Relaxed structures: amorphous Hf68Lu32 oxynitride with 50% N

A learned potential made each cell by melting and quenching, and DFT then relaxed it at 0 K.

A cell of the glass, with its volume free (Hf27Lu13N29O30), relaxed in r2SCAN+rVV10:
99
Lattice="11.0696 0 0 0 11.0696 0 0 0 11.0696" pbc="T T T"
O 6.53 6.118 0.149
Hf 9.228 7.784 0.273
O 5.877 10.817 0.253
Lu 6.796 1.837 0.501
Lu 2.451 5.542 0.527
O 3.538 9.291 0.606
Lu 3.766 0.331 0.733
Lu 10.337 10.649 0.68
N 2.285 3.37 0.77
O 7.602 3.821 1.031
O 9.546 6.006 1.188
O 1.497 0.227 1.304
Hf 0.751 2.277 1.336
N 1.67 7.467 1.313
Hf 5.669 4.914 1.517
Hf 6.976 9.713 1.703
N 5.233 2.758 1.989
N 9.054 9.044 1.982
N 4.004 5.943 2.24
Hf 3.615 7.951 2.201
O 7.376 0.63 2.338
N 10.255 3.191 2.418
Hf 8.611 4.525 2.654
Lu 0.338 6.646 2.843
O 10.585 11.057 2.77
O 6.995 5.723 2.893
N 5.61 8.74 2.88
Lu 3.278 3.529 3.022
O 3.622 11.006 3.002
Hf 1.637 0.203 3.361
N 1.568 2.177 3.367
Lu 9.163 1.464 3.457
Hf 5.997 2.01 3.768
N 1.716 5.168 3.755
Hf 9.776 9.363 3.922
O 9.91 5.405 3.99
N 7.745 3.094 4.062
N 2.908 8.321 4.114
Hf 0.229 3.686 4.181
Lu 6.55 7.096 4.481
Hf 4.542 9.747 4.459
N 11.043 7.862 4.647
N 4.307 2.605 4.825
O 8.146 8.591 4.8
Hf 3.071 6.352 4.883
O 0.563 10.449 4.909
N 5.93 0.235 4.994
O 8.909 10.897 5.029
N 10.372 2.146 5.196
N 4.915 5.659 5.154
Hf 10.152 6.303 5.895
N 5.68 8.624 5.939
Hf 1.34 8.843 6.03
Lu 8.472 3.207 6.141
Hf 7.241 10.031 6.129
O 8.17 6.268 6.222
Hf 10.364 0.521 6.345
Hf 4.518 4.05 6.253
N 3.317 10.456 6.289
N 10.768 4.456 6.407
Hf 4.762 1.048 6.507
O 2.541 4.884 6.461
N 6.204 2.792 6.824
O 2.924 7.528 6.771
O 8.695 1.264 7.244
Hf 1.224 3.347 7.319
O 3.048 2.163 7.422
N 0.291 7.305 7.367
N 0.336 10.057 7.467
Hf 4.387 9.1 7.565
O 0.271 1.65 7.937
N 8.275 9.274 7.915
N 5.751 10.763 7.866
Hf 7.532 7.121 7.968
Hf 1.885 6.158 8.07
Lu 2.074 0.263 8.212
O 4.383 4.351 8.41
Hf 10.245 8.668 8.491
N 6.845 5.35 8.649
Hf 6.209 3.384 8.7
O 5.822 8.139 8.849
N 1.583 4.263 9.032
O 2.918 9.541 9
Lu 9.483 1.599 9.224
N 9.037 6.99 9.374
Hf 6.926 10.002 9.443
O 8.029 3.029 9.636
Lu 5.04 6.216 9.651
N 2.761 6.864 9.757
Hf 3.243 3.11 9.91
O 2.729 1.168 10.07
O 5.236 2.246 10.077
O 8.367 0.166 10.348
Lu 8.246 5.095 10.386
N 10.874 8.935 10.468
Hf 1.986 8.552 10.617
O 4.347 4.656 10.932
O 10.647 1.538 10.96
O 7.423 8.714 11.029

A cell of the glass, with its volume free (Hf28Lu13N31O29), relaxed in r2SCAN+rVV10:
101
Lattice="11.2571 0 0 0 11.2571 0 0 0 11.2571" pbc="T T T"
N 3.943 4.422 0.025
Lu 9.665 1.492 0.215
N 0.079 3.038 0.272
O 6.395 6.578 0.642
Lu 5.923 2.25 0.721
Hf 2.206 2.485 0.842
O 0.273 9.675 0.811
Lu 2.132 8.517 0.892
O 4.058 9.802 0.858
O 1.503 6.418 1
N 7.696 1.1 1.068
Hf 0.033 4.853 1.147
Hf 5.871 8.589 1.1
N 8.056 8.895 1.084
O 3.986 1.501 1.161
Lu 8.462 6.663 1.27
Hf 3.173 5.443 1.641
O 3.989 7.445 1.561
N 1.539 0.871 2.014
O 6.594 3.774 2.003
O 9.596 4.866 2.171
Hf 8.227 10.714 2.177
N 1.77 3.964 2.315
Hf 3.335 11.157 2.255
N 10.046 0.828 2.352
Lu 8.463 2.703 2.75
O 6.316 10.041 2.654
Hf 0.181 10.42 2.693
N 2.051 9.369 2.967
Hf 0.433 2.023 3.42
N 7.807 6.549 3.377
N 3.837 5.793 3.571
Hf 3.487 7.921 3.627
N 9.654 9.54 3.637
Lu 6.055 5.097 3.804
N 4.194 0.378 4.001
O 7.698 0.863 4.025
O 10.239 3.196 3.977
Lu 9.409 5.223 4.42
Hf 8.191 8.256 4.439
O 7.742 3.789 4.528
Hf 5.797 10.479 4.564
N 0.125 0.397 4.73
Lu 2.375 4.642 4.741
N 5.053 8.557 4.672
O 1.935 2.462 4.986
N 5.018 3.312 5.107
N 0.358 5.595 5.145
Hf 9.355 11.17 5.158
Lu 0.448 7.696 5.379
O 2.546 7.661 5.392
Hf 3.956 1.595 5.565
Hf 7.173 2.164 5.622
N 7.531 9.838 5.683
N 9.275 7.335 5.852
N 5.988 6.059 6.118
N 5.769 0.703 6.375
Hf 0.788 1.337 6.442
Hf 4.392 7.38 6.37
N 8.953 1.506 6.456
O 3.243 5.354 6.71
O 2.59 0.58 6.809
Hf 5.008 4.37 6.841
O 10.209 10.394 6.974
Hf 11.252 5.186 7.135
O 0.509 3.223 7.202
O 6.862 3.303 7.343
O 9.251 4.938 7.372
Lu 7.581 6.546 7.459
Hf 9.749 8.554 7.527
Hf 6.476 9.976 7.547
N 0.202 7.243 7.591
N 4.873 8.699 7.751
N 4.078 2.757 8
Hf 9.477 0.782 8.303
N 7.863 8.552 8.258
N 0.427 0.915 8.535
Hf 5.828 1.654 8.501
O 7.519 0.128 8.736
Hf 2.85 0.981 8.821
Hf 8.142 3.825 8.829
O 4.858 5.434 8.888
N 4.749 0.109 9.017
N 1.09 4.998 9.128
Hf 3.125 4.284 9.27
N 9.52 2.519 9.418
Hf 0.339 2.945 9.387
O 7.612 5.628 9.503
O 10.271 8.547 9.567
Hf 0.41 6.939 9.682
Lu 4.067 9.449 9.706
N 2.284 2.547 10.014
N 6.51 3.136 10.031
O 1.89 8.239 9.991
Lu 0.41 10.196 9.99
O 2.399 10.811 10.144
Lu 8.204 9.494 10.235
O 9.706 11.068 10.232
O 6.032 9.098 10.494
Hf 5.854 5.104 10.564
O 10.348 6.181 11.134

A cell of the glass, with its volume free (Hf27Lu13N29O30), relaxed in r2SCAN+rVV10:
99
Lattice="11.0348 0 0 0 11.0348 0 0 0 11.0348" pbc="T T T"
Hf 6.669 1.336 0.11
O 0.707 9.226 0.176
Lu 7.58 9.32 0.179
O 0.69 6.244 0.308
Lu 7.258 5.468 0.377
N 3.246 5.816 0.473
N 8.497 0.523 0.646
O 9.12 6.362 0.554
O 5.497 2.971 0.846
N 2.762 3.182 1.398
Lu 10.501 7.686 1.395
O 5.199 0.529 1.58
N 0.152 3.623 1.561
Hf 4.293 7.249 1.63
Hf 1.683 10.438 1.615
N 0.024 0.688 1.687
N 5.813 8.938 1.673
Hf 1.799 5.101 1.845
O 7.578 4.221 2.062
O 6.065 6.372 2.071
N 3.271 9.141 2.108
N 8.794 8.9 2.184
Lu 9.203 3.094 2.397
Hf 4.32 2.254 2.457
Hf 9.301 10.981 2.61
O 2.661 0.84 2.855
Hf 1.146 2.271 2.915
O 0.595 9.037 2.875
Hf 7.135 8.065 2.983
O 0.1 6.418 3.186
N 2.946 6.474 3.155
Hf 4.93 10.212 3.185
N 8.353 1.394 3.646
Lu 6.463 4.987 3.704
N 4.745 3.687 3.9
N 1.852 3.921 3.883
Hf 2.145 8.235 3.853
N 4.682 1.032 4.261
N 9.662 3.787 4.504
Lu 9.977 8.013 4.502
N 6.49 9.341 4.465
O 9.647 10.144 4.453
O 0.894 0.848 4.638
Hf 0.248 4.965 4.619
N 7.754 6.718 4.596
O 3.43 9.653 4.832
Hf 3.428 5.032 4.88
O 5.02 6.357 4.899
Hf 2.843 0.55 5.218
Hf 8.531 2.304 5.463
Hf 5.25 2.459 5.617
O 6.95 3.821 5.618
N 1.05 8.373 5.628
O 10.155 6.254 5.798
Hf 7.92 10.351 5.888
Hf 6.203 7.643 5.976
Hf 10.951 10.537 6.027
Hf 8.39 5.405 6.145
O 6.82 1.162 6.289
N 1.64 5.395 6.288
O 3.983 3.863 6.54
N 9.55 0.877 6.6
N 9.544 8.989 6.632
O 4.038 1.164 6.842
O 1.779 10.736 6.909
O 1.389 2.337 7.112
Hf 0.526 6.97 7.121
Lu 3.062 8.951 7.167
O 8.875 3.682 7.271
O 4.615 7.507 7.282
N 6.87 9.332 7.316
N 7.153 6.373 7.465
Hf 2.197 3.941 7.819
Lu 10.465 2.408 8.005
Lu 5.778 0.106 8.153
Hf 8.625 8.205 8.308
O 1.977 7.595 8.383
Lu 7.046 3.935 8.541
Lu 2.546 0.85 8.642
N 10.067 6.682 8.581
N 3.87 10.152 8.849
Hf 5.587 6.981 9.001
O 6.564 2.011 9.231
N 0.513 4.02 9.186
N 3.099 2.943 9.449
O 0.264 1.053 9.507
N 5.599 5.126 9.758
N 9.259 9.444 9.783
O 7.144 7.564 10.039
O 8.478 4.227 10.055
Hf 10.22 5.36 10.069
N 6.143 10.653 10.277
Lu 2.086 7.564 10.418
O 4.277 7.983 10.555
Hf 10.297 10.818 10.687
Hf 4.108 4.034 10.818
Lu 1.208 2.619 10.856
Hf 4.347 10.047 10.905
O 2.614 0.261 11.034

A cell of the glass, with its volume free (Hf29Lu13N31O31), relaxed in r2SCAN+rVV10:
104
Lattice="11.1566 0 0 0 11.1566 0 0 0 11.1566" pbc="T T T"
O 0.426 1.608 0.015
O 2.449 4.287 0.013
O 6.766 8.354 0.324
Hf 2.272 7.949 0.39
Hf 5.297 9.925 0.429
N 7.758 5.698 0.517
N 10.567 4.205 0.665
Hf 4.374 3.939 0.85
O 9.726 10.247 1.041
N 8.536 1.875 1.172
N 0.769 6.902 1.349
O 9.273 7.75 1.277
Hf 1.21 4.922 1.391
O 3.985 11.052 1.418
O 3.883 8.532 1.533
O 1.403 9.62 1.473
O 3.612 2.392 1.81
N 6.155 3.428 1.811
Hf 8.162 3.991 1.785
O 6.689 10.594 1.865
Lu 10.88 2.213 2.038
Hf 7.53 7.148 2
N 4.152 5.463 2.172
Lu 5.508 1.371 2.327
Hf 8.612 0.197 2.372
Lu 10.808 8.71 2.423
Hf 2.87 10.151 2.778
N 1.223 3.622 2.901
O 5.971 8.096 3.082
N 7.424 5.49 3.262
Hf 4.169 7.238 3.291
O 8.474 9.197 3.432
N 1.826 0.578 3.467
N 10.153 0.755 3.618
N 9.397 3.522 3.573
Hf 5.546 4.547 3.554
Hf 2.688 2.398 3.688
Hf 6.56 9.904 3.981
N 7.32 0.859 4.138
O 4.651 10.7 4.076
N 2.823 8.514 4.277
N 4.656 2.881 4.415
O 10.259 6.419 4.383
Lu 0.29 4.337 4.709
N 11.152 9.219 4.684
N 4.732 6.014 4.833
Hf 0.495 0.02 4.938
Hf 9.114 1.936 4.949
Hf 8.708 5.288 4.874
N 1.87 3.038 5.535
Hf 1.277 7.83 5.54
Lu 9.132 8.478 5.465
O 6.746 9.035 5.718
Lu 6.009 1.765 5.848
Lu 3.413 4.6 5.931
O 1.484 5.772 5.964
Lu 3.636 10.025 5.985
N 8.029 6.657 6.231
O 2.09 0.309 6.31
O 10.575 1.047 6.349
N 9.778 3.974 6.272
O 6.675 3.822 6.433
Lu 5.84 6.902 6.517
O 8.107 1.593 6.787
O 5.169 0.21 7.142
O 10.555 7.325 7.098
O 8.835 9.806 7.134
O 4.728 8.599 7.188
N 1.98 8.709 7.187
Hf 2.073 2.068 7.362
O 3.975 2.864 7.445
O 4.298 5.593 7.645
Hf 0.187 5.309 7.744
Hf 8.455 3.548 7.809
Lu 6.645 9.747 7.86
Hf 9.459 0.364 7.967
Hf 5.562 3.955 8.25
Hf 8.637 6.769 8.184
N 1.142 3.637 8.507
O 7.132 5.239 8.573
Hf 0.385 8.445 8.642
O 6.885 7.749 8.657
Hf 3.53 8.642 8.841
N 6.434 2.293 8.924
O 11.127 10.748 8.899
N 9.698 5.008 8.952
Hf 4.754 0.87 9.125
N 2.721 0.994 9.181
N 9.315 2.162 9.183
N 1.014 6.537 9.234
Lu 2.859 5.342 9.373
N 9.64 8.037 9.626
N 4.92 10.01 9.565
N 7.996 10.768 9.591
Hf 10.885 3.18 10.015
N 1.851 9.199 10.01
O 4.925 4.558 10.123
N 3.836 7.191 10.214
Hf 1.364 0.038 10.271
Lu 6.113 6.471 10.274
Hf 7.663 1.453 10.409
Hf 8.618 9.235 10.841
Lu 10.021 6.251 11.004
O 5.724 0.881 11.059

A cell of the glass, with its volume free (Hf27Lu13N29O30), relaxed in r2SCAN+rVV10:
99
Lattice="11.0583 0 0 0 11.0583 0 0 0 11.0583" pbc="T T T"
O 2.167 8.877 0.046
Hf 3.29 2.478 0.226
Hf 7.602 2.337 0.313
N 3.508 0.297 0.363
O 5.187 9.017 0.432
N 8.47 9.429 0.672
N 9.093 1.144 0.833
N 6.987 6.842 1.036
N 3.996 6.528 1.06
N 6.334 0.897 1.216
O 10.368 3.651 1.229
N 4.748 3.756 1.159
O 2.097 4.072 1.242
Lu 10.897 1.674 1.999
N 1.188 10.945 1.971
Hf 8.337 7.854 2.098
N 7.266 3.622 2.235
O 10.092 6.846 2.155
Hf 5.3 7.816 2.201
Hf 8.031 10.888 2.156
Hf 3.53 4.871 2.298
Hf 3.116 10.797 2.415
O 3.586 1.737 2.499
Lu 9.259 4.815 2.516
Hf 5.638 2.21 2.685
O 3.939 9.027 2.966
N 6.929 9.091 3.058
N 9.586 0.112 3.447
Hf 6.426 4.936 3.649
O 4.736 6.305 3.672
O 7.919 6.347 3.727
O 0.986 8.828 3.863
O 2.187 4.257 4.104
Lu 0.008 6.999 4.113
Hf 0.533 10.72 4.12
N 0.549 1.98 4.196
N 4.809 3.571 4.186
N 6.368 1.041 4.273
Lu 2.749 2.092 4.475
N 10.137 4.839 4.502
N 2.679 10.946 4.586
Hf 6.355 10.08 4.802
Lu 2.995 8.542 4.851
O 1.862 6.72 5.068
N 7.224 4.2 5.304
Hf 0.465 3.704 5.353
Lu 9.177 0.903 5.466
Lu 3.571 5.207 5.462
Hf 5.992 2.696 5.793
Hf 8.626 5.634 5.772
N 4.834 9.342 5.969
N 10.157 7.239 6.083
O 10.784 10.672 6.112
N 7.858 10.093 6.153
O 7.165 7.252 6.545
O 7.611 1.752 6.801
O 2.37 2.15 6.756
O 10.578 2.545 6.785
O 1.859 9.06 6.84
Lu 3.296 10.817 6.798
O 1.546 4.993 6.944
N 3.7 6.885 6.912
O 5.04 1.117 7.092
Hf 1.206 7.052 7.061
N 4.664 4.057 7.182
Hf 8.76 8.376 7.209
Hf 5.386 7.95 7.378
O 8.87 4.688 7.496
Hf 6.944 10.988 7.909
Hf 0.342 10.156 7.966
Hf 3.902 2.513 8.145
Lu 8.825 2.638 8.281
O 10.952 8.13 8.345
Hf 0.883 2.173 8.413
Hf 3.57 5.523 8.461
N 1.906 0.26 8.609
O 10.27 0.873 8.664
N 8.387 9.742 8.752
O 8.266 7.183 8.929
N 5.519 9.679 8.873
O 10.57 3.54 9.287
O 2.175 6.87 9.272
N 2.59 3.598 9.412
Lu 9.149 5.41 9.437
N 5.093 6.604 9.378
N 7.442 1.13 9.607
O 4.775 1.926 9.905
O 10.984 9.939 10.134
O 7.663 4.076 10.196
Lu 7.1 8.383 10.199
Hf 9.156 10.892 10.241
Lu 0.458 7.827 10.417
Hf 5.339 0.042 10.636
O 10.852 5.867 10.626
Hf 3.767 7.801 10.577
N 1.126 1.921 10.912
Hf 0.674 4.043 10.879
Hf 1.57 10.973 10.866
Lu 5.92 5.246 11.05

A cell of the glass, with its volume free (Hf28Lu13N31O29), relaxed in r2SCAN+rVV10:
101
Lattice="11.2343 0 0 0 11.2343 0 0 0 11.2343" pbc="T T T"
N 10.149 4.111 0.013
Hf 8.209 5.046 0.261
Lu 2.483 0.865 0.406
N 5.994 7.9 0.792
O 9.415 9.786 0.838
Hf 8.021 8.299 0.907
Hf 4.687 9.619 0.882
Hf 5.726 3.324 1.203
Hf 0.01 2.726 1.322
N 9.135 6.592 1.278
Hf 11.135 6.07 1.419
N 3.437 7.989 1.583
Lu 8.168 0.437 1.676
N 3.995 4.707 1.664
N 6.745 5.153 1.747
N 0.609 8.07 1.744
N 1.862 2.186 2
N 6.27 10.451 2.048
Hf 5 6.575 2.051
O 3.363 10.858 2.177
N 6.796 2.084 2.4
N 0.646 4.548 2.618
N 9.887 2.136 2.758
Hf 2.126 9.041 2.839
Hf 10.298 9.188 2.753
Hf 2.714 3.828 3.01
N 8.209 8.32 2.999
Hf 5.364 0.794 3.352
Hf 7.824 6.24 3.36
N 0.612 10.63 3.363
O 9.076 10.78 3.379
N 4.017 2.277 3.632
O 9.017 4.654 3.645
Lu 2.255 0.898 3.668
Hf 6.436 9.102 3.713
N 5.789 7.125 3.866
Hf 7.706 2.957 4.13
Hf 10.694 3.728 4.137
Hf 10.435 0.698 4.258
O 2.267 8.199 4.505
O 10.534 8.296 4.518
N 4.807 10.354 4.616
N 6.536 4.521 4.732
O 0.82 2.171 4.808
O 2.954 4.296 5.028
N 6.381 1.538 5.138
O 8.077 7.016 5.422
Lu 4.917 3.306 5.499
O 7.242 9.676 5.507
N 9.32 2.538 5.569
Hf 9.122 8.827 5.737
O 10.98 4.86 5.794
Lu 3.504 8.975 5.933
O 9.755 10.896 5.894
Hf 6.206 6.267 5.973
Hf 5.975 11.071 6.234
O 4.325 7.148 6.437
Lu 1.49 4.044 6.558
Hf 8.931 1.033 7.119
O 5.114 4.812 7.1
Hf 9.564 4.183 7.152
O 7.804 5.219 7.282
O 4.463 10.472 7.407
N 9.684 8.496 7.659
O 2.186 8.976 7.654
O 7.306 0.076 7.818
O 6.496 7.386 7.801
N 1.821 5.596 8.038
Lu 0.477 7.611 7.993
Hf 3.736 6.133 8.086
N 0.002 3.179 8.152
O 5.395 2.181 8.274
O 8.374 2.8 8.273
Hf 8.449 6.983 8.388
N 10.148 5.78 8.532
N 10.145 0.499 8.623
Lu 6.547 4.095 8.686
Hf 0.657 1.432 9.04
Hf 3.295 10.07 8.999
N 2.633 0.809 9.107
Hf 3.795 2.549 9.452
O 4.49 4.579 9.508
Hf 0.283 4.727 9.603
Lu 6.235 0.582 9.688
N 3.583 7.317 9.828
Lu 5.828 7.895 9.798
Lu 9.759 9.852 9.757
O 7.326 5.868 9.917
O 0.393 8.721 9.854
O 8.131 8.367 10.006
N 5.16 9.98 10.104
Lu 9.237 2.183 10.15
O 2.051 3.463 10.176
O 8.083 0.513 10.738
O 7.174 3.282 10.846
N 0.139 1.383 10.988
Lu 3.089 5.231 10.985
N 1.1 6.099 11.022
O 2.649 9.979 11.023
N 4.577 1.891 11.153
Hf 1.848 8.061 11.154
